Relaxed structures: Fm-3m Pt(111) on F-43m GaSb(111)B

9 cells of Pt(111) on 4 of GaSb(111)B, with [1-10] along [10-1]; the film is strained by +3.5% and +3.5% in the plane and −4.1% along its normal. The learned potential PET-MAD placed the film on the substrate, for up to three pairs of terminations. DFT then relaxed up to 6 Å on each side of the interface, with the rest of the substrate held and the rest of the film rigid, and the same atoms of each slab alone.

The interface (Ga28Pt54Sb28), relaxed in r2SCAN+rVV10:
110
Lattice="8.6404 0 0 4.3202 7.4828 0 0 0 50.4" pbc="T T F"
Sb 6.478 1.235 7.17
Ga 4.654 0.198 9.071
Ga 8.288 0.194 9.078
Ga 6.475 3.336 9.071
Ga 10.794 3.743 9.618
Sb 2.151 1.15 9.822
Sb 4.403 5.038 9.821
Sb 8.547 5.038 9.82
Sb 6.47 1.244 10.643
Ga 2.161 1.214 12.584
Ga 4.349 5.005 12.586
Ga 8.612 5.005 12.584
Ga 6.483 1.248 13.163
Sb 4.32 2.494 13.599
Sb 8.64 2.494 13.599
Sb 6.48 6.236 13.599
Sb 10.801 6.236 13.599
Ga 4.32 2.494 16.245
Ga 8.64 2.494 16.245
Ga 6.48 6.236 16.245
Ga 10.801 6.236 16.245
Sb 0 0 17.127
Sb 4.32 0 17.127
Sb 2.16 3.741 17.127
Sb 6.48 3.741 17.127
Ga 0 0 19.772
Ga 4.32 0 19.772
Ga 2.16 3.741 19.772
Ga 6.48 3.741 19.772
Sb 2.16 1.247 20.654
Sb 6.48 1.247 20.654
Sb 4.32 4.989 20.654
Sb 8.64 4.989 20.654
Ga 2.16 1.247 23.3
Ga 6.48 1.247 23.3
Ga 4.32 4.989 23.3
Ga 8.64 4.989 23.3
Sb 4.32 2.494 24.182
Sb 8.64 2.494 24.182
Sb 6.48 6.236 24.182
Sb 10.801 6.236 24.182
Ga 4.3 2.482 26.807
Ga 8.602 2.503 26.806
Ga 6.467 6.198 26.804
Ga 10.796 6.234 26.885
Sb 0.062 0.037 27.715
Sb 4.24 0.012 27.74
Sb 2.132 3.668 27.739
Sb 6.441 3.719 27.801
Ga 0.856 0.497 30.339
Ga 3.485 0.509 30.347
Sb 6.502 0.68 30.281
Ga 2.183 2.766 30.347
Sb 3.839 5.293 30.281
Sb 9.128 5.271 30.266
Ga 6.477 3.743 30.494
Pt 10.809 4.53 32.196
Pt 9.327 7.098 32.196
Pt 12.315 7.112 32.238
Pt 3.668 2.119 32.301
Pt 9.328 2.117 32.3
Pt 6.495 7.025 32.3
Pt 6.492 2.135 32.402
Pt 5.092 4.559 32.403
Pt 7.88 4.553 32.387
Pt 10.806 6.241 34.507
Pt 5.037 1.225 34.562
Pt 7.943 1.232 34.571
Pt 2.172 1.257 34.551
Pt 6.485 3.747 34.639
Pt 3.577 3.753 34.562
Pt 9.389 3.753 34.555
Pt 5.036 6.267 34.571
Pt 7.943 6.259 34.555
Pt 0.738 0.429 36.747
Pt 3.609 0.422 36.733
Pt 6.495 0.423 36.735
Pt 2.168 2.918 36.733
Pt 5.043 2.914 36.749
Pt 3.612 5.417 36.735
Pt 9.388 5.423 36.729
Pt 7.95 2.916 36.751
Pt 6.498 5.43 36.751
Pt 3.604 2.083 38.895
Pt 6.484 2.083 38.895
Pt 9.364 2.083 38.895
Pt 5.044 4.578 38.895
Pt 7.924 4.578 38.895
Pt 10.805 4.578 38.895
Pt 6.484 7.072 38.895
Pt 9.364 7.072 38.895
Pt 12.245 7.072 38.895
Pt 2.165 1.254 41.049
Pt 5.045 1.254 41.049
Pt 7.926 1.254 41.049
Pt 3.605 3.748 41.049
Pt 6.486 3.748 41.049
Pt 9.366 3.748 41.049
Pt 5.045 6.242 41.049
Pt 7.926 6.242 41.049
Pt 10.806 6.242 41.049
Pt 0.728 0.426 43.239
Pt 3.608 0.426 43.239
Pt 6.488 0.426 43.239
Pt 2.168 2.92 43.239
Pt 5.048 2.92 43.239
Pt 7.928 2.92 43.239
Pt 3.608 5.414 43.239
Pt 6.488 5.414 43.239
Pt 9.368 5.414 43.239

The strained slab of Fm-3m Pt(111) alone (Pt54), relaxed in r2SCAN+rVV10:
54
Lattice="8.6404 0 0 4.3202 7.4828 0 0 0 24" pbc="T T F"
Pt 3.61 2.088 6.6
Pt 6.491 2.088 6.6
Pt 9.371 2.088 6.6
Pt 5.051 4.582 6.6
Pt 7.931 4.582 6.6
Pt 10.811 4.582 6.6
Pt 6.491 7.076 6.6
Pt 9.371 7.076 6.6
Pt 12.251 7.076 6.6
Pt 2.181 1.262 8.796
Pt 5.061 1.262 8.796
Pt 7.941 1.262 8.796
Pt 3.621 3.757 8.796
Pt 6.501 3.757 8.796
Pt 9.381 3.757 8.796
Pt 5.061 6.251 8.796
Pt 7.941 6.251 8.796
Pt 10.821 6.251 8.796
Pt 0.739 0.43 10.933
Pt 3.619 0.43 10.933
Pt 6.499 0.43 10.933
Pt 2.179 2.924 10.933
Pt 5.059 2.924 10.933
Pt 7.939 2.924 10.933
Pt 3.619 5.418 10.933
Pt 6.499 5.418 10.933
Pt 9.379 5.418 10.933
Pt 3.605 2.085 13.08
Pt 6.486 2.085 13.08
Pt 9.366 2.085 13.08
Pt 5.045 4.579 13.08
Pt 7.926 4.579 13.08
Pt 10.806 4.579 13.08
Pt 6.486 7.074 13.08
Pt 9.366 7.074 13.08
Pt 12.246 7.074 13.08
Pt 2.167 1.256 15.234
Pt 5.047 1.256 15.234
Pt 7.927 1.256 15.234
Pt 3.607 3.75 15.234
Pt 6.487 3.75 15.234
Pt 9.367 3.75 15.234
Pt 5.047 6.244 15.234
Pt 7.927 6.244 15.234
Pt 10.807 6.244 15.234
Pt 0.729 0.428 17.424
Pt 3.609 0.428 17.424
Pt 6.49 0.428 17.424
Pt 2.169 2.922 17.424
Pt 5.05 2.922 17.424
Pt 7.93 2.922 17.424
Pt 3.61 5.416 17.424
Pt 6.49 5.416 17.424
Pt 9.37 5.416 17.424

The interface (Ga28Pt54Sb28), relaxed in r2SCAN+rVV10:
110
Lattice="8.6404 0 0 4.3202 7.4828 0 0 0 48" pbc="T T F"
Sb 4.318 0.326 6.608
Ga 8.636 2.682 6.559
Sb 2.438 3.577 6.601
Sb 6.2 3.583 6.603
Ga 6.646 6.14 6.56
Ga 10.627 6.137 6.559
Sb 12.957 7.48 6.696
Ga 4.323 0.011 9.279
Ga 2.167 3.743 9.275
Ga 6.475 3.743 9.276
Ga 0.002 0.004 9.382
Sb 2.172 1.258 10.23
Sb 6.473 1.259 10.23
Sb 4.321 4.982 10.23
Sb 8.641 4.994 10.2
Ga 2.16 1.247 12.859
Ga 6.48 1.247 12.859
Ga 4.32 4.989 12.859
Ga 8.64 4.989 12.859
Sb 4.32 2.494 13.741
Sb 8.64 2.494 13.741
Sb 6.48 6.236 13.741
Sb 10.801 6.236 13.741
Ga 4.32 2.494 16.387
Ga 8.64 2.494 16.387
Ga 6.48 6.236 16.387
Ga 10.801 6.236 16.387
Sb 0 0 17.269
Sb 4.32 0 17.269
Sb 2.16 3.741 17.269
Sb 6.48 3.741 17.269
Ga 0 0 19.914
Ga 4.32 0 19.914
Ga 2.16 3.741 19.914
Ga 6.48 3.741 19.914
Sb 2.16 1.247 20.796
Sb 6.48 1.247 20.796
Sb 4.32 4.989 20.796
Sb 8.64 4.989 20.796
Ga 2.16 1.247 23.442
Ga 6.48 1.247 23.442
Ga 4.32 4.989 23.442
Ga 8.64 4.989 23.442
Sb 4.284 2.454 24.319
Sb 8.68 2.47 24.312
Sb 6.479 6.288 24.333
Sb 10.802 6.246 24.392
Sb 6.362 3.771 26.822
Ga 4.222 2.252 27.03
Ga 8.736 2.504 26.992
Ga 6.345 6.533 27.034
Ga 10.872 6.269 27.102
Sb 2.245 3.744 27.975
Sb 8.641 7.317 28.288
Sb 8.511 0.164 28.379
Ga 6.986 4.303 29.184
Pt 1.261 1.097 30.541
Pt 4.106 1.164 30.542
Pt 7.005 1.161 30.548
Pt 2.664 3.678 30.493
Pt 9.883 6.157 30.546
Pt 4.146 6.079 30.576
Pt 7.029 6.247 30.619
Pt 5.36 3.527 30.74
Pt 8.634 3.502 30.699
Pt 5.587 1.903 32.842
Pt 2.692 1.996 32.758
Pt 4.06 4.513 32.847
Pt 7.022 4.451 32.765
Pt 9.909 4.531 32.835
Pt 5.575 6.952 32.831
Pt 8.464 6.974 32.843
Pt 11.337 6.965 32.805
Pt 8.461 1.915 32.852
Pt 2.693 0.331 34.98
Pt 5.583 0.302 35.004
Pt 8.46 0.294 35.003
Pt 4.128 2.803 34.971
Pt 7.016 2.814 34.977
Pt 9.905 2.813 34.969
Pt 5.591 5.279 34.974
Pt 8.431 5.29 34.989
Pt 11.328 5.312 35.006
Pt 1.273 1.151 37.134
Pt 4.153 1.151 37.134
Pt 7.033 1.151 37.134
Pt 2.713 3.645 37.134
Pt 5.593 3.645 37.134
Pt 8.473 3.645 37.134
Pt 4.153 6.14 37.134
Pt 7.033 6.14 37.134
Pt 9.913 6.14 37.134
Pt 2.714 1.981 39.288
Pt 5.594 1.981 39.288
Pt 8.474 1.981 39.288
Pt 4.154 4.475 39.288
Pt 7.034 4.475 39.288
Pt 9.915 4.475 39.288
Pt 5.594 6.969 39.288
Pt 8.474 6.969 39.288
Pt 11.355 6.969 39.288
Pt 2.717 0.314 41.478
Pt 5.597 0.314 41.478
Pt 8.477 0.314 41.478
Pt 4.157 2.809 41.478
Pt 7.037 2.809 41.478
Pt 9.917 2.809 41.478
Pt 5.597 5.303 41.478
Pt 8.477 5.303 41.478
Pt 11.357 5.303 41.478
